Relaxed crystal structures

HgSe (P3221), relaxed in optB86b-vdW:
{"group": "P3_221", "cell": {"a": 4.318, "c": 9.807}, "sites": [["Hg", "3a", 0.3133, 0, "2/3"], ["Se", "3b", 0.4773, 0, "1/6"]]}

Hg2SnSe4 (I-4), relaxed in optB86b-vdW:
{"group": "I-4", "cell": {"a": 5.849, "c": 11.628}, "sites": [["Sn", "2a", 0, 0, 0], ["Hg", "2b", 0, 0, 0.5], ["Hg", "2c", 0, 0.5, 0.25], ["Se", "8g", 0.2782, 0.2031, 0.1393]]}

MgHg2Se3 (P3m1), relaxed in optB86b-vdW:
{"group": "P3m1", "cell": {"a": 4.341, "c": 10.544}, "sites": [["Mg", "1a", 0, 0, 0], ["Se", "1a", 0, 0, 0.2459], ["Hg", "1b", "1/3", "2/3", 0.3338], ["Se", "1b", "1/3", "2/3", 0.5875], ["Hg", "1c", "2/3", "1/3", 0.6769], ["Se", "1c", "2/3", "1/3", 0.9326]]}

PbHgSe2 (P3m1), relaxed in optB86b-vdW:
{"group": "P3m1", "cell": {"a": 4.339, "c": 7.356}, "sites": [["Pb", "1a", 0, 0, 0], ["Se", "1b", "1/3", "2/3", 0.2004], ["Hg", "1b", "1/3", "2/3", 0.56], ["Se", "1c", "2/3", "1/3", 0.709]]}

Hg3In2Se6 (P31m), relaxed in optB86b-vdW:
{"group": "P31m", "cell": {"a": 7.37, "c": 6.895}, "sites": [["In", "2b", "1/3", "2/3", 0], ["Se", "2b", "1/3", "2/3", 0.382], ["Se", "1a", 0, 0, 0.3128], ["Hg", "3c", 0.3019, 0, 0.5094], ["Se", "3c", 0.3086, 0, 0.8979]]}

Hg3In2Se6 (C2), relaxed in optB86b-vdW:
{"group": "C2", "cell": {"a": 6.051, "b": 17.78, "c": 5.99, "beta": 89.84}, "sites": [["In", "2b", 0, 0.5, 0.5], ["In", "2a", 0, 0.6649, 0], ["Hg", "2b", 0, 0.1549, 0.5], ["Hg", "2a", 0, 0.3499, 0], ["Hg", "2b", 0, 0.8439, 0.5], ["Se", "4c", 0.2368, 0.0723, 0.2174], ["Se", "4c", 0.2461, 0.2507, 0.7517], ["Se", "4c", 0.2789, 0.4342, 0.2285]]}

HgCdSe2 (P3m1), relaxed in r2SCAN:
{"group": "P3m1", "cell": {"a": 4.356, "c": 7.103}, "sites": [["Cd", "1b", "1/3", "2/3", 0], ["Se", "1b", "1/3", "2/3", 0.3755], ["Hg", "1c", "2/3", "1/3", 0.5027], ["Se", "1c", "2/3", "1/3", 0.88]]}

Hg3In2Se6 (Cm), relaxed in optB86b-vdW:
{"group": "Cm", "cell": {"a": 7.392, "b": 12.758, "c": 7.231, "beta": 109.29}, "sites": [["In", "4b", 0, 0.3329, 0], ["Se", "4b", 0.1253, 0.337, 0.3834], ["Se", "2a", 0.0869, 0, 0.2948], ["Hg", "2a", 0.4445, 0, 0.5045], ["Hg", "4b", 0.0188, 0.1537, 0.5022], ["Se", "2a", 0.6482, 0, 0.8828], ["Se", "4b", 0.1215, 0.1542, 0.8939]]}
